Relaxed structures from a DFT study of SiH adsorbed on Mo(110) precovered with 6.2 Br per nm²

They can include metastable forms and reference structures, such as a clean host or a free molecule. Learned potentials proposed many of the starting structures, and made any amorphous part.

A slab (Br7HMo64Si), relaxed in rev-vdW-DF2 with the first 32 atoms held:
73
Lattice="10.9074 0 0 -3.6358 10.2836 0 0 0 22.5" pbc="T T F"
Mo 0 0 6
Mo 2.727 0 6
Mo 5.454 0 6
Mo 8.181 0 6
Mo -0.909 2.571 6
Mo 1.818 2.571 6
Mo 4.545 2.571 6
Mo 7.272 2.571 6
Mo -1.818 5.142 6
Mo 0.909 5.142 6
Mo 3.636 5.142 6
Mo 6.363 5.142 6
Mo -2.727 7.713 6
Mo 0 7.713 6
Mo 2.727 7.713 6
Mo 5.454 7.713 6
Mo 0.909 1.285 8.226
Mo 3.636 1.285 8.226
Mo 6.363 1.285 8.226
Mo 9.089 1.285 8.226
Mo 0 3.856 8.226
Mo 2.727 3.856 8.226
Mo 5.454 3.856 8.226
Mo 8.181 3.856 8.226
Mo -0.909 6.427 8.226
Mo 1.818 6.427 8.226
Mo 4.545 6.427 8.226
Mo 7.272 6.427 8.226
Mo -1.818 8.998 8.226
Mo 0.909 8.998 8.226
Mo 3.636 8.998 8.226
Mo 6.363 8.998 8.226
Mo 0.019 0.018 10.423
Mo 1.799 2.585 10.444
Mo 7.29 2.558 10.441
Mo 3.626 5.118 10.423
Mo 0.018 7.7 10.441
Mo 5.435 7.726 10.433
Mo 5.449 0.003 10.466
Mo 8.176 0.007 10.473
Mo 4.551 2.562 10.48
Mo 9.994 2.579 10.461
Mo 0.9 5.144 10.461
Mo 6.37 5.142 10.495
Mo 9.068 5.157 10.471
Mo -2.725 7.706 10.495
Mo 2.719 7.715 10.473
Mo -0.898 10.281 10.48
Mo -0.032 3.879 12.535
Mo 3.577 1.327 12.556
Mo 9.105 1.288 12.553
Mo 5.529 3.784 12.568
Mo 1.821 6.412 12.553
Mo 7.158 6.508 12.638
Mo -1.725 8.951 12.568
Mo 3.651 8.988 12.618
Mo 0.901 1.287 12.713
Mo 2.723 3.863 12.713
Mo 8.158 3.869 12.744
Mo 4.479 6.341 12.686
Mo -0.929 6.444 12.744
Mo 6.423 9.089 12.686
Mo 6.384 1.267 12.757
Mo 0.933 8.984 12.757
Si 5.158 7.922 14.438
Br 4.671 0.554 14.779
Br 8.048 2.004 14.815
Br 1.047 3.116 14.769
Br 4.367 4.598 14.755
Br 8.363 5.656 14.794
Br 0.793 7.17 14.815
Br -2.879 9.776 14.755
H 5.337 7.796 15.926

A slab (Br7HMo64Si), relaxed in rev-vdW-DF2 with the first 32 atoms held:
73
Lattice="10.9074 0 0 -3.6358 10.2836 0 0 0 22.5" pbc="T T F"
Mo 0 0 6
Mo 2.727 0 6
Mo 5.454 0 6
Mo 8.181 0 6
Mo -0.909 2.571 6
Mo 1.818 2.571 6
Mo 4.545 2.571 6
Mo 7.272 2.571 6
Mo -1.818 5.142 6
Mo 0.909 5.142 6
Mo 3.636 5.142 6
Mo 6.363 5.142 6
Mo -2.727 7.713 6
Mo 0 7.713 6
Mo 2.727 7.713 6
Mo 5.454 7.713 6
Mo 0.909 1.285 8.226
Mo 3.636 1.285 8.226
Mo 6.363 1.285 8.226
Mo 9.089 1.285 8.226
Mo 0 3.856 8.226
Mo 2.727 3.856 8.226
Mo 5.454 3.856 8.226
Mo 8.181 3.856 8.226
Mo -0.909 6.427 8.226
Mo 1.818 6.427 8.226
Mo 4.545 6.427 8.226
Mo 7.272 6.427 8.226
Mo -1.818 8.998 8.226
Mo 0.909 8.998 8.226
Mo 3.636 8.998 8.226
Mo 6.363 8.998 8.226
Mo 2.739 -0.001 10.447
Mo -0.892 2.56 10.443
Mo 4.519 2.589 10.447
Mo 6.367 5.13 10.446
Mo 2.743 7.7 10.443
Mo 8.162 7.726 10.443
Mo 0.003 0.014 10.456
Mo 8.17 0.007 10.465
Mo 1.814 2.573 10.473
Mo 7.275 2.57 10.476
Mo -1.805 5.138 10.482
Mo 3.633 5.145 10.473
Mo 0.895 5.152 10.462
Mo 0.008 7.702 10.482
Mo 5.441 7.705 10.456
Mo 1.82 10.281 10.476
Mo 6.294 1.334 12.543
Mo 2.691 3.882 12.535
Mo 0.926 1.268 12.567
Mo 8.251 3.797 12.569
Mo 4.567 6.417 12.567
Mo -0.994 6.488 12.589
Mo 0.989 8.951 12.569
Mo 6.348 9.008 12.596
Mo 3.619 1.272 12.74
Mo -0.026 3.857 12.746
Mo 5.461 3.876 12.74
Mo 7.241 6.398 12.69
Mo 1.809 6.452 12.746
Mo -1.802 9.037 12.69
Mo 9.098 1.297 12.76
Mo 3.627 8.986 12.76
H 6.252 9.074 14.423
Si 7.655 8.083 14.576
Br 7.374 0.57 14.77
Br -0.13 2.022 14.817
Br 3.775 3.115 14.766
Br 7.11 4.562 14.77
Br 0.165 5.668 14.775
Br 3.504 7.161 14.817
Br -0.113 9.772 14.77

A slab (Br7HMo64Si), relaxed in rev-vdW-DF2 with the first 32 atoms held:
73
Lattice="10.9074 0 0 -3.6358 10.2836 0 0 0 22.5" pbc="T T F"
Mo 0 0 6
Mo 2.727 0 6
Mo 5.454 0 6
Mo 8.181 0 6
Mo -0.909 2.571 6
Mo 1.818 2.571 6
Mo 4.545 2.571 6
Mo 7.272 2.571 6
Mo -1.818 5.142 6
Mo 0.909 5.142 6
Mo 3.636 5.142 6
Mo 6.363 5.142 6
Mo -2.727 7.713 6
Mo 0 7.713 6
Mo 2.727 7.713 6
Mo 5.454 7.713 6
Mo 0.909 1.285 8.226
Mo 3.636 1.285 8.226
Mo 6.363 1.285 8.226
Mo 9.089 1.285 8.226
Mo 0 3.856 8.226
Mo 2.727 3.856 8.226
Mo 5.454 3.856 8.226
Mo 8.181 3.856 8.226
Mo -0.909 6.427 8.226
Mo 1.818 6.427 8.226
Mo 4.545 6.427 8.226
Mo 7.272 6.427 8.226
Mo -1.818 8.998 8.226
Mo 0.909 8.998 8.226
Mo 3.636 8.998 8.226
Mo 6.363 8.998 8.226
Mo 1.835 2.558 10.441
Mo 7.253 2.584 10.432
Mo -1.798 5.16 10.422
Mo -0.019 7.726 10.444
Mo 5.472 7.7 10.44
Mo 1.807 10.26 10.422
Mo 2.718 0.002 10.461
Mo 8.187 0 10.496
Mo 10.886 0.015 10.471
Mo -0.907 2.564 10.496
Mo 4.537 2.573 10.472
Mo 0.92 5.139 10.481
Mo 3.631 5.145 10.467
Mo 6.358 5.149 10.472
Mo 2.733 7.704 10.481
Mo 8.175 7.72 10.461
Mo -1.848 9.02 12.534
Mo 3.637 1.271 12.553
Mo 8.974 1.367 12.64
Mo 0.093 3.808 12.568
Mo 5.471 3.845 12.618
Mo 7.287 6.43 12.552
Mo 1.759 6.469 12.556
Mo 3.713 8.926 12.568
Mo 6.293 1.198 12.685
Mo 0.889 1.303 12.746
Mo 8.241 3.95 12.686
Mo -0.915 6.43 12.713
Mo 0.904 9.004 12.713
Mo 6.339 9.01 12.745
Mo 2.751 3.841 12.756
Mo 4.567 6.41 12.757
Si 6.984 2.773 14.435
Br 10.182 0.513 14.794
Br 2.612 2.029 14.816
Br -1.06 4.636 14.755
Br 2.856 5.694 14.777
Br 6.231 7.145 14.816
Br -0.773 8.26 14.77
Br 2.549 9.739 14.755
H 7.165 2.644 15.923
